Relaxed structures from a DFT study of interstitial H in amorphous In-Ga-Zn oxide (In:Ga:Zn = 10:1:1)

They can include metastable forms and reference structures, such as a clean host or a free molecule. Learned potentials proposed many of the starting structures, and made any amorphous part.

A periodic cell (Ga6HIn60O105Zn6, charge +1), relaxed in HSE06:
178
Lattice="13.3499 0 0 0 13.3499 0 0 0 13.3499" pbc="T T T"
O 3.615 3.49 0.106
O 7.353 3.602 0.073
In 10.38 12.809 0.292
O 9.405 5.87 0.44
O 11.612 11.053 0.387
Zn 0.603 0.512 0.605
In 7.593 1.486 0.61
O 0.401 4.046 0.678
O 6.575 10.132 0.7
In 4.017 1.459 0.915
In 2.248 4.988 0.963
O 0.771 9.136 1.003
In 12.2 2.679 1.066
H 7.492 10.236 1.107
O 3.992 12.581 1.082
O 1.41 12.202 1.203
O 5.674 5.403 1.402
In 12.814 7.452 1.455
Zn 13.333 10.938 1.472
O 4.275 8.013 1.616
In 10.412 9.52 1.658
In 5.689 11.693 1.815
O 7.218 13.154 1.883
O 8.696 10.442 1.991
O 5.432 2.397 2.207
Ga 9.647 6.158 2.21
O 1.287 6.697 2.198
In 2.42 8.632 2.189
O 13.231 1.318 2.327
O 10.206 13.19 2.288
In 6.92 4.141 2.357
O 7.987 2.323 2.611
O 11.025 3.331 2.596
O 11.486 6.174 2.596
O 2.856 1.547 2.683
O 9.268 7.891 2.696
O 3.221 4.949 2.857
O 11.973 8.924 2.915
In 4.822 6.475 2.996
In 2.797 12.515 2.984
O 12.69 11.762 3.167
In 8.668 12.15 3.208
O 8.644 5.08 3.346
In 7.623 9.05 3.347
O 2.89 10.353 3.345
In 11.85 0.264 3.529
In 6.406 1.023 3.533
O 6.635 10.806 3.543
In 4.051 3.154 3.648
O 4.891 12.794 3.587
O 0.691 3.921 3.712
O 6.54 7.337 3.733
In 9.552 2.72 3.892
In 12.135 4.559 3.907
In 1.231 1.93 3.975
O 5.647 4.595 4.103
In 1.707 5.814 4.118
O 3.132 7.665 4.085
Zn 11.56 7.414 4.249
In 11.86 10.485 4.49
O 9.826 10.885 4.53
O 10.326 0.972 4.799
O 7.628 13.104 4.8
O 2.085 13.314 4.832
In 8.083 6.57 4.912
Ga 3.36 9.332 4.858
O 13.029 6.204 4.962
O 5.35 1.974 5.061
O 13.009 1.176 5.204
In 5.867 11.812 5.243
O 2.781 2.656 5.331
O 10.908 3.716 5.411
O 8.164 2.775 5.528
O 10.094 6.683 5.524
O 7.938 8.73 5.513
O 11.962 8.748 5.756
O 4.804 10.013 5.8
Zn 3.826 0.992 5.945
In 6.291 3.649 5.862
O 2.155 5.46 6.09
O 12.932 11.268 6.085
In 8.967 0.542 6.314
O 2.26 9.799 6.255
In 0.68 12.953 6.342
In 9.051 10.477 6.393
O 7.419 5.378 6.494
O 4.537 12.68 6.571
In 11.896 2.179 6.711
In 9.309 4.028 6.744
Ga 10.774 7.75 6.846
In 0.329 9.448 6.809
In 6.321 8.926 6.869
In 0.272 5.767 6.965
O 7.064 10.947 6.967
In 2.907 3.794 7.072
O 4.737 7.583 7.089
O 9.96 12.155 7.282
O 4.977 4.229 7.432
In 3.518 11.064 7.414
O 13.094 3.76 7.484
O 9.951 2.092 7.575
O 1.028 7.623 7.699
O 9.863 9.068 7.7
O 7.539 0.444 7.767
O 12.728 0.514 7.852
O 3.758 1.891 7.923
In 5.831 6.069 7.98
O 11.88 6.802 7.992
O 1.887 12.345 8.066
In 2.981 7.797 8.423
O 9.444 4.973 8.49
O 7.175 8.163 8.661
O 13.02 9.922 8.69
In 6.686 12.189 8.696
O 2.111 4.703 8.764
In 11.295 12.116 8.838
O 7.189 3.049 8.887
O 2.903 9.794 9.114
O 4.676 11.854 9.13
In 3.228 0.222 9.183
In 5.16 2.891 9.215
In 8.555 1.483 9.287
In 0.442 3.661 9.484
Ga 0.028 0.752 9.616
In 10.817 5.891 9.63
O 4.313 6.746 9.612
In 13.051 7.984 9.597
In 9.033 9.21 9.583
O 6.778 5.528 9.733
Ga 8.208 4.413 9.771
O 1.673 1.545 9.866
In 1.058 10.957 9.898
O 7.764 10.882 9.954
O 10.167 0.278 10.09
O 12.434 2.212 10.202
O 12.911 12.43 10.168
O 12.606 5.26 10.281
O 1.554 7.305 10.348
O 10.489 10.714 10.268
O 10.913 7.867 10.447
O 7.257 0.182 10.451
In 6.432 7.428 10.535
O 4.466 1.221 10.557
In 2.883 5.58 10.655
O 9.128 3.002 10.752
Zn 8.992 12.264 10.846
O 4.341 3.925 10.88
In 4.079 10.52 10.852
O 9.269 5.581 11.097
O 2.508 11.957 11.055
O 0.091 9.513 11.275
O 1.458 4.072 11.36
O 8.214 8.514 11.434
O 5.55 9.116 11.388
Ga 5.748 0.213 11.502
In 10.896 1.773 11.503
In 2.812 2.477 11.597
In 11.531 9.991 11.899
O 5.462 11.808 11.91
In 7.133 10.456 12.026
O 5.795 6.456 12.247
In 13.023 4.876 12.274
In 9.641 7.284 12.261
In 1.393 8.16 12.324
O 3.085 9.348 12.438
O 8.931 11.591 12.627
O 11.268 3.615 12.705
In 9.211 4.104 12.651
O 2.836 6.37 12.763
In 5.403 4.525 12.858
O 13.17 6.829 12.881
O 2.308 1.009 12.983
O 5.768 1.229 13.013
O 9.411 1.263 13.02
In 4.523 7.899 12.957
Zn 2.655 12.288 12.977
O 12.113 0.862 13.157
O 10.933 8.483 13.314

A periodic cell (Ga6HIn60O105Zn6, charge +1), relaxed in r2SCAN:
178
Lattice="13.3499 0 0 0 13.3499 0 0 0 13.3499" pbc="T T T"
O 3.583 3.52 0.146
O 7.296 3.656 0.121
O 11.022 8.426 0.084
In 10.335 12.876 0.287
O 9.412 5.834 0.447
O 11.581 11.078 0.35
Zn 0.565 0.516 0.602
In 7.541 1.532 0.645
O 0.373 4.09 0.702
O 6.229 9.789 0.704
In 3.963 1.499 0.965
In 2.228 5.032 0.984
O 0.737 9.174 0.97
In 12.173 2.711 1.055
O 3.95 12.595 1.076
O 1.361 12.202 1.208
In 12.752 7.486 1.372
O 5.646 5.456 1.467
Zn 13.282 10.952 1.501
O 8.674 10.535 1.63
O 4.188 7.972 1.71
In 10.389 9.556 1.743
In 5.659 11.646 1.726
O 7.167 13.144 1.844
Ga 9.612 6.175 2.207
O 1.213 6.714 2.198
In 2.333 8.63 2.216
O 13.196 1.329 2.305
O 5.403 2.416 2.261
O 10.186 13.132 2.313
In 6.896 4.163 2.387
In 7.269 9.001 2.456
O 10.965 3.379 2.568
O 11.445 6.236 2.597
O 9.117 7.923 2.563
O 2.828 1.518 2.731
O 7.952 2.321 2.655
O 3.176 4.948 2.9
O 11.976 8.969 2.951
In 2.776 12.515 2.993
In 4.76 6.466 3.092
In 8.591 12.023 3.136
O 2.88 10.363 3.321
O 12.805 11.775 3.283
O 8.605 5.136 3.372
O 6.7 10.751 3.446
In 11.825 0.259 3.526
In 6.39 0.996 3.557
O 4.889 12.748 3.571
In 4.029 3.161 3.705
O 0.652 3.934 3.717
O 6.474 7.491 3.651
In 9.539 2.714 3.909
In 12.096 4.599 3.879
In 1.199 1.946 3.977
In 1.662 5.832 4.137
O 5.604 4.637 4.151
Zn 11.595 7.449 4.249
O 3.024 7.677 4.152
O 9.835 10.831 4.443
In 11.87 10.52 4.566
In 8.067 6.768 4.827
O 7.637 13.05 4.8
O 10.347 0.993 4.853
Ga 3.305 9.362 4.851
O 2.13 13.28 4.889
O 13.014 6.227 4.974
O 5.34 1.97 5.097
O 13.001 1.155 5.151
In 5.871 11.734 5.181
O 2.752 2.625 5.364
O 10.896 3.751 5.403
O 8.151 2.762 5.546
O 10.109 6.741 5.483
O 7.945 8.665 5.714
O 12 8.76 5.769
O 4.758 9.99 5.805
In 6.299 3.666 5.881
Zn 3.831 0.963 5.973
O 2.152 5.455 6.107
O 2.174 9.975 6.173
In 8.961 0.502 6.336
In 9.001 10.408 6.307
In 0.693 12.954 6.342
O 7.428 5.447 6.439
O 12.745 11.313 6.384
O 4.62 12.674 6.587
In 11.881 2.191 6.668
In 9.28 4.104 6.715
In 0.363 9.372 6.824
Ga 10.768 7.762 6.853
In 6.286 8.903 6.894
O 7.026 10.929 6.949
In 0.255 5.752 6.977
In 2.91 3.79 7.09
O 4.727 7.551 7.116
O 9.928 12.06 7.276
In 3.544 11.087 7.416
O 13.12 3.753 7.475
O 4.988 4.236 7.458
O 9.935 2.124 7.559
O 1.064 7.594 7.737
O 10.009 9.17 7.744
O 12.815 0.615 7.761
O 7.57 0.425 7.871
O 3.764 1.887 7.953
In 5.9 6.06 7.993
O 11.872 6.796 7.984
O 1.9 12.314 8.084
In 11.587 11.516 8.423
O 9.422 5.019 8.491
In 3.023 7.76 8.501
O 7.217 8.169 8.726
O 13.015 9.834 8.71
In 6.706 12.127 8.665
O 2.18 4.705 8.81
O 7.216 3.059 8.864
O 2.943 9.806 9.1
In 3.164 0.245 9.217
In 5.181 2.917 9.24
O 4.713 11.906 9.198
In 8.657 1.535 9.273
In 0.498 3.618 9.472
Ga 13.25 0.726 9.562
In 9.008 9.182 9.584
In 10.839 5.857 9.651
O 4.409 6.747 9.669
In 13.115 7.842 9.676
Ga 8.217 4.429 9.802
O 6.767 5.509 9.802
O 1.585 1.525 9.894
In 1.115 10.94 9.9
O 7.868 10.98 9.981
O 12.869 12.334 9.969
O 12.388 2.246 10.149
O 10.155 0.375 10.181
O 12.726 5.373 10.212
O 1.704 7.331 10.348
O 10.624 10.565 10.252
O 11.009 7.827 10.537
O 4.412 1.24 10.594
In 6.41 7.436 10.576
Zn 9.437 12.051 10.646
O 7.224 0.41 10.703
In 2.947 5.578 10.716
O 9.126 3.042 10.767
O 4.386 3.939 10.941
In 4.139 10.575 10.875
O 9.288 5.592 11.116
O 2.534 11.999 11.068
O 5.672 9.239 11.316
O 0.23 9.477 11.273
O 1.464 4.069 11.368
H 7.83 13.348 11.359
In 10.905 1.815 11.522
O 8.31 8.611 11.536
Ga 5.585 0.244 11.621
In 2.798 2.484 11.64
In 11.669 9.86 11.938
O 5.512 11.838 12.053
In 7.241 10.505 12.186
In 13.052 4.905 12.251
In 9.692 7.273 12.304
O 5.866 6.611 12.381
In 1.567 8.146 12.363
O 3.191 9.449 12.503
O 8.765 12.014 12.474
O 11.31 3.67 12.662
In 9.199 4.05 12.698
O 2.869 6.364 12.789
O 13.235 6.873 12.799
In 5.364 4.643 12.906
O 2.267 1.01 13.012
Zn 2.612 12.27 13.001
O 12.091 0.858 13.144
O 5.687 1.311 13.073
In 4.817 8.244 13.145
O 9.441 1.518 13.176

A periodic cell (Ga6HIn60O105Zn6, charge +1), relaxed in HSE06:
178
Lattice="13.3499 0 0 0 13.3499 0 0 0 13.3499" pbc="T T T"
O 3.59 3.513 0.141
O 7.307 3.665 0.111
O 11.024 8.445 0.055
O 11.592 11.085 0.341
In 10.325 12.867 0.301
O 9.427 5.863 0.417
Zn 0.571 0.526 0.62
In 7.544 1.551 0.658
O 0.369 4.072 0.697
O 6.246 9.813 0.712
In 3.971 1.501 0.973
In 2.217 5.013 0.982
O 0.749 9.159 0.988
In 12.162 2.71 1.066
O 3.965 12.589 1.096
O 1.367 12.209 1.226
In 12.761 7.485 1.384
O 5.651 5.445 1.459
Zn 13.292 10.949 1.515
O 4.165 7.952 1.679
In 10.397 9.561 1.708
O 8.7 10.561 1.688
In 5.685 11.67 1.744
O 7.18 13.163 1.869
Ga 9.605 6.202 2.181
O 1.207 6.709 2.217
In 2.334 8.613 2.231
O 13.193 1.337 2.313
O 5.408 2.415 2.268
O 10.196 13.13 2.319
In 6.9 4.172 2.389
O 9.121 7.951 2.506
In 7.29 9.029 2.465
O 10.967 3.361 2.59
O 11.438 6.235 2.589
O 2.833 1.534 2.733
O 7.95 2.343 2.662
O 3.173 4.946 2.888
O 11.957 8.975 2.945
In 2.79 12.507 3
In 4.768 6.472 3.064
In 8.609 12.044 3.167
O 8.584 5.185 3.343
O 2.874 10.351 3.328
O 12.771 11.766 3.296
In 11.83 0.261 3.524
O 6.698 10.763 3.451
In 6.393 1.003 3.565
O 6.486 7.496 3.616
O 4.895 12.756 3.581
In 4.029 3.164 3.695
O 0.637 3.925 3.735
In 9.543 2.686 3.918
In 12.087 4.6 3.876
In 1.201 1.942 3.98
O 5.595 4.648 4.133
In 1.661 5.812 4.132
O 3.044 7.67 4.147
Zn 11.592 7.453 4.242
O 9.831 10.853 4.491
In 11.854 10.52 4.58
O 10.324 0.965 4.84
In 8.051 6.771 4.829
O 7.636 13.059 4.815
Ga 3.314 9.355 4.852
O 2.096 13.279 4.866
O 13.008 6.219 4.966
O 12.984 1.166 5.139
O 5.352 1.994 5.087
In 5.873 11.735 5.181
O 2.763 2.627 5.362
O 10.89 3.749 5.399
O 8.148 2.806 5.533
O 10.098 6.789 5.469
O 7.917 8.658 5.727
O 12.019 8.77 5.776
O 4.76 9.994 5.81
In 6.298 3.695 5.854
Zn 3.859 0.98 5.979
O 2.13 5.431 6.1
O 2.188 9.957 6.181
In 8.984 10.387 6.318
In 0.688 12.964 6.34
In 8.999 0.454 6.357
O 7.411 5.463 6.435
O 12.76 11.31 6.394
O 4.614 12.666 6.569
In 11.901 2.22 6.669
In 9.282 4.079 6.717
In 0.382 9.365 6.82
Ga 10.78 7.769 6.851
In 6.273 8.91 6.906
O 7.024 10.93 6.949
In 0.248 5.758 6.963
In 2.915 3.787 7.085
O 4.722 7.565 7.146
O 9.946 12.019 7.288
O 4.991 4.225 7.445
In 3.54 11.095 7.409
O 9.944 2.1 7.542
O 13.076 3.797 7.501
O 12.916 0.717 7.74
O 1.074 7.586 7.728
O 9.997 9.159 7.752
O 7.614 0.405 7.889
O 3.775 1.885 7.962
In 5.868 6.051 7.979
O 11.875 6.798 7.981
O 1.918 12.321 8.077
In 11.58 11.42 8.421
O 9.437 4.989 8.482
In 3.012 7.772 8.521
O 7.186 8.223 8.742
O 13.037 9.807 8.705
In 6.702 12.129 8.656
O 2.179 4.643 8.817
O 7.2 3.053 8.909
O 2.946 9.812 9.098
In 3.169 0.25 9.216
In 5.168 2.916 9.245
O 4.714 11.906 9.183
In 8.662 1.548 9.282
In 0.475 3.607 9.478
Ga 13.264 0.717 9.552
In 10.843 5.847 9.637
In 8.963 9.206 9.575
O 4.378 6.727 9.665
In 13.106 7.843 9.675
Ga 8.214 4.441 9.791
O 6.786 5.551 9.758
O 1.598 1.497 9.921
In 1.122 10.934 9.902
O 12.872 12.315 9.893
O 7.864 11.004 9.973
O 10.133 0.395 10.212
O 12.402 2.215 10.18
O 12.696 5.323 10.233
O 1.674 7.309 10.342
O 10.62 10.544 10.254
O 11.049 7.794 10.532
O 4.413 1.235 10.599
In 6.375 7.44 10.563
O 7.231 0.433 10.72
In 2.924 5.554 10.71
Zn 9.444 12.053 10.653
O 9.133 3.061 10.768
O 4.382 3.934 10.939
In 4.141 10.578 10.869
O 9.286 5.609 11.093
O 2.53 11.972 11.08
O 5.68 9.251 11.317
O 0.232 9.479 11.274
H 7.848 0.049 11.371
O 1.45 4.046 11.366
In 10.901 1.817 11.543
O 8.315 8.611 11.516
Ga 5.594 0.253 11.626
In 2.792 2.477 11.641
In 11.681 9.873 11.938
O 5.514 11.841 12.025
In 7.239 10.515 12.171
In 13.049 4.895 12.26
In 9.71 7.289 12.27
O 5.814 6.619 12.361
In 1.562 8.118 12.357
O 3.194 9.4 12.46
O 8.798 11.947 12.484
O 11.289 3.666 12.684
In 9.192 4.089 12.674
O 2.812 6.316 12.773
O 13.232 6.856 12.826
In 5.351 4.652 12.909
O 2.285 1.013 13.023
Zn 2.617 12.284 13.015
O 5.698 1.286 13.099
In 4.838 8.281 13.149
O 12.08 0.869 13.165
O 9.416 1.457 13.162

A periodic cell (Ga6HIn60O105Zn6, charge +1), relaxed in r2SCAN:
178
Lattice="13.3499 0 0 0 13.3499 0 0 0 13.3499" pbc="T T T"
O 11.047 8.468 0.04
O 3.577 3.499 0.14
O 7.337 3.658 0.137
In 10.34 12.703 0.326
O 9.443 5.888 0.438
O 11.688 11.052 0.411
Zn 0.53 0.49 0.595
In 7.354 1.584 0.749
O 0.367 4.063 0.675
O 6.264 9.772 0.71
In 3.946 1.467 0.926
In 2.224 5.018 0.972
O 0.769 9.142 0.973
In 12.191 2.707 1.096
O 3.96 12.588 1.074
O 1.371 12.204 1.217
In 12.764 7.474 1.36
O 5.633 5.411 1.47
Zn 13.344 10.911 1.546
O 4.212 7.958 1.709
In 10.415 9.54 1.728
O 8.722 10.562 1.705
In 5.665 11.623 1.728
O 7.157 13.134 1.856
O 5.448 2.359 2.203
Ga 9.632 6.193 2.21
O 1.22 6.687 2.19
In 2.356 8.601 2.218
O 13.205 1.303 2.303
O 10.157 13.215 2.294
In 6.932 4.199 2.421
In 7.292 9.008 2.48
O 10.961 3.374 2.582
O 11.465 6.227 2.593
O 9.144 7.94 2.551
O 2.845 1.538 2.715
O 7.965 2.336 2.672
O 3.183 4.934 2.887
O 12.003 8.964 2.946
In 2.788 12.505 2.992
In 4.767 6.456 3.091
In 8.605 12.043 3.17
O 2.889 10.352 3.307
O 12.791 11.767 3.292
O 8.63 5.152 3.373
In 11.825 0.249 3.53
O 6.689 10.746 3.457
In 6.384 0.973 3.591
O 6.508 7.449 3.621
O 4.885 12.736 3.582
In 4.047 3.145 3.663
O 0.636 3.917 3.68
In 9.552 2.699 3.93
In 12.086 4.597 3.91
In 1.209 1.938 3.981
O 5.611 4.62 4.144
In 1.663 5.806 4.125
Zn 11.633 7.45 4.24
O 3.033 7.67 4.15
O 9.84 10.869 4.491
In 11.863 10.514 4.582
O 10.346 0.968 4.848
Ga 3.307 9.362 4.848
O 7.633 13.043 4.805
In 8.078 6.776 4.854
O 2.1 13.297 4.854
O 13.027 6.21 4.984
O 5.332 1.983 5.081
O 12.997 1.163 5.163
In 5.869 11.728 5.209
O 2.761 2.638 5.347
O 10.889 3.736 5.42
O 8.14 2.753 5.535
O 10.129 6.76 5.452
O 7.912 8.688 5.699
O 12.034 8.754 5.765
O 4.754 9.984 5.814
In 6.295 3.667 5.894
Zn 3.822 0.979 5.962
O 2.171 5.452 6.089
O 2.168 10.011 6.146
In 8.985 0.478 6.34
In 8.98 10.415 6.337
In 0.697 12.945 6.337
O 7.44 5.439 6.441
O 12.738 11.322 6.385
O 4.568 12.68 6.564
In 11.888 2.181 6.695
In 9.262 4.049 6.739
Ga 10.795 7.756 6.833
In 0.376 9.396 6.831
In 6.279 8.919 6.929
In 0.297 5.757 6.994
O 7.008 10.945 6.993
In 2.935 3.799 7.084
O 4.724 7.552 7.131
O 9.918 12.063 7.305
In 3.542 11.078 7.423
O 13.136 3.744 7.469
O 5.003 4.254 7.471
O 9.944 2.105 7.577
O 1.081 7.615 7.732
O 9.993 9.133 7.716
O 7.532 0.449 7.771
O 12.79 0.566 7.781
O 3.783 1.907 7.93
In 5.93 6.079 8.013
O 11.903 6.797 7.973
O 1.898 12.325 8.085
O 9.428 5.006 8.488
In 3.032 7.757 8.516
In 11.598 11.587 8.452
O 7.215 8.084 8.704
O 13.03 9.87 8.711
In 6.726 12.194 8.739
O 7.241 3.067 8.815
O 2.163 4.746 8.783
O 2.936 9.802 9.109
In 3.212 0.244 9.181
In 5.209 2.907 9.242
O 4.705 11.889 9.181
In 8.585 1.479 9.279
In 0.52 3.614 9.46
Ga 13.309 0.71 9.563
In 10.851 5.87 9.612
In 9.034 9.162 9.567
O 4.407 6.742 9.691
In 13.103 7.905 9.675
Ga 8.226 4.408 9.788
O 6.759 5.464 9.835
O 1.628 1.53 9.857
In 1.13 10.94 9.925
O 7.833 10.885 9.963
O 12.898 12.346 10.03
O 10.147 0.368 10.188
O 12.442 2.225 10.163
O 12.685 5.295 10.228
O 10.608 10.616 10.179
O 1.668 7.327 10.354
O 7.256 0.256 10.504
O 10.998 7.839 10.482
O 4.441 1.228 10.57
In 6.442 7.407 10.597
Zn 9.279 12.093 10.629
In 2.94 5.576 10.717
O 9.092 3.014 10.81
O 4.386 3.931 10.936
In 4.162 10.583 10.884
O 9.307 5.613 11.089
O 2.55 11.99 11.082
O 5.661 9.205 11.319
O 0.186 9.492 11.291
O 1.478 4.051 11.36
Ga 5.738 0.224 11.519
In 10.935 1.802 11.48
O 8.287 8.531 11.485
In 2.822 2.455 11.613
In 11.609 9.987 11.911
H 8.613 0.746 12.11
O 5.566 11.828 12.055
In 13.039 4.865 12.239
In 7.255 10.452 12.158
In 9.743 7.305 12.273
O 5.872 6.589 12.4
In 1.546 8.15 12.359
O 3.187 9.439 12.502
O 9.084 11.532 12.472
O 11.232 3.587 12.707
In 9.173 4.159 12.654
O 2.865 6.358 12.787
O 13.226 6.833 12.798
O 9.086 1.087 12.899
In 5.346 4.632 12.902
O 2.22 1.003 12.997
O 5.653 1.314 12.98
Zn 2.616 12.264 13.002
In 4.816 8.234 13.139
O 11.955 0.848 13.186

A periodic cell (Ga6HIn60O105Zn6, charge +1), relaxed in HSE06:
178
Lattice="13.3499 0 0 0 13.3499 0 0 0 13.3499" pbc="T T T"
O 11.036 8.461 0.028
O 3.584 3.491 0.138
O 7.336 3.661 0.126
In 10.34 12.708 0.32
O 9.445 5.889 0.417
O 11.676 11.046 0.378
Zn 0.546 0.5 0.613
O 0.36 4.056 0.675
O 6.269 9.799 0.722
In 7.349 1.595 0.761
In 3.953 1.466 0.936
In 2.218 4.996 0.975
O 0.775 9.128 0.991
In 12.176 2.708 1.089
O 3.968 12.578 1.099
O 1.371 12.202 1.234
In 12.775 7.47 1.379
O 5.645 5.407 1.465
Zn 13.335 10.909 1.546
O 4.186 7.936 1.681
In 10.417 9.54 1.703
O 8.742 10.576 1.748
In 5.684 11.647 1.756
O 7.164 13.153 1.885
O 5.452 2.352 2.212
Ga 9.622 6.212 2.187
O 1.218 6.682 2.211
In 2.355 8.586 2.233
O 13.199 1.317 2.292
O 10.171 13.198 2.284
In 6.936 4.206 2.421
O 9.138 7.958 2.499
In 7.307 9.032 2.486
O 10.966 3.358 2.592
O 11.455 6.227 2.586
O 2.849 1.558 2.716
O 7.962 2.357 2.676
O 3.184 4.93 2.879
O 11.98 8.967 2.944
In 2.799 12.488 2.999
In 4.778 6.462 3.067
In 8.624 12.062 3.189
O 2.885 10.335 3.319
O 12.744 11.758 3.291
O 8.611 5.195 3.353
In 11.828 0.257 3.513
O 6.691 10.755 3.464
In 6.39 0.978 3.603
O 6.515 7.464 3.602
O 4.891 12.742 3.596
In 4.05 3.145 3.657
O 0.631 3.911 3.703
In 9.553 2.688 3.933
In 12.087 4.596 3.891
In 1.212 1.933 3.977
O 5.604 4.631 4.126
In 1.668 5.787 4.122
O 3.06 7.66 4.146
Zn 11.62 7.454 4.239
O 9.833 10.884 4.531
In 11.847 10.519 4.597
O 10.312 0.943 4.809
O 7.637 13.048 4.815
O 2.058 13.287 4.818
In 8.063 6.782 4.859
Ga 3.326 9.349 4.852
O 13.022 6.207 4.967
O 12.971 1.177 5.127
O 5.351 2.011 5.073
In 5.878 11.73 5.213
O 2.774 2.632 5.348
O 10.89 3.742 5.406
O 8.143 2.809 5.522
O 10.113 6.814 5.452
O 7.896 8.681 5.729
O 12.046 8.766 5.774
O 4.763 9.989 5.82
In 6.3 3.703 5.869
Zn 3.864 1.003 5.979
O 2.147 5.43 6.086
O 2.191 9.975 6.162
In 8.961 10.405 6.348
In 0.692 12.956 6.325
In 9.04 0.438 6.353
O 7.422 5.464 6.444
O 12.762 11.313 6.395
O 4.564 12.674 6.543
In 11.921 2.226 6.681
In 9.278 4.026 6.745
Ga 10.8 7.776 6.842
In 0.398 9.381 6.823
In 6.271 8.93 6.947
In 0.279 5.769 6.968
O 7.007 10.95 7.006
In 2.943 3.797 7.077
O 4.727 7.568 7.164
O 9.954 12.023 7.309
In 3.542 11.087 7.416
O 13.096 3.805 7.493
O 5.007 4.245 7.458
O 9.97 2.086 7.551
O 12.939 0.714 7.728
O 1.091 7.598 7.727
O 9.996 9.148 7.741
O 7.596 0.423 7.773
O 3.797 1.904 7.94
In 5.903 6.07 8.004
O 11.897 6.804 7.976
O 1.916 12.326 8.072
O 9.445 4.979 8.483
In 3.026 7.765 8.534
In 11.576 11.434 8.452
O 7.198 8.14 8.729
O 13.044 9.823 8.704
In 6.718 12.212 8.745
O 2.187 4.669 8.8
O 7.222 3.064 8.855
O 2.935 9.803 9.106
In 3.209 0.249 9.178
O 4.696 11.892 9.165
In 8.574 1.485 9.291
In 5.194 2.904 9.251
Ga 13.323 0.702 9.527
In 0.507 3.605 9.462
In 10.856 5.857 9.609
In 8.982 9.18 9.569
O 4.385 6.725 9.687
In 13.107 7.881 9.673
Ga 8.225 4.417 9.781
O 6.784 5.51 9.797
O 1.637 1.5 9.888
In 1.133 10.932 9.914
O 12.889 12.323 9.912
O 7.836 10.914 9.967
O 10.104 0.396 10.243
O 12.454 2.198 10.159
O 12.668 5.259 10.245
O 10.601 10.579 10.223
O 1.653 7.296 10.348
O 7.194 0.277 10.457
O 11.042 7.802 10.499
O 4.417 1.232 10.581
In 6.412 7.415 10.592
In 2.932 5.548 10.713
Zn 9.296 12.088 10.654
O 9.096 3.028 10.806
O 4.394 3.929 10.942
In 4.153 10.582 10.875
O 9.31 5.613 11.076
O 2.532 11.953 11.097
O 5.668 9.221 11.32
O 0.206 9.481 11.28
O 1.466 4.028 11.358
Ga 5.719 0.231 11.519
In 10.951 1.821 11.48
O 8.29 8.535 11.482
In 2.815 2.447 11.617
In 11.642 9.932 11.916
O 5.544 11.829 12.026
H 8.646 0.776 12.137
In 13.052 4.871 12.246
In 7.238 10.478 12.152
In 9.74 7.301 12.254
O 5.822 6.601 12.384
In 1.553 8.115 12.355
O 3.191 9.39 12.466
O 9.014 11.595 12.501
In 9.169 4.162 12.643
O 11.228 3.592 12.708
O 2.81 6.304 12.774
O 13.225 6.83 12.823
O 9.087 1.116 12.936
In 5.334 4.642 12.909
O 2.24 1.001 13.01
O 5.658 1.282 13.003
Zn 2.62 12.269 13.016
In 4.84 8.273 13.146
O 11.947 0.856 13.182
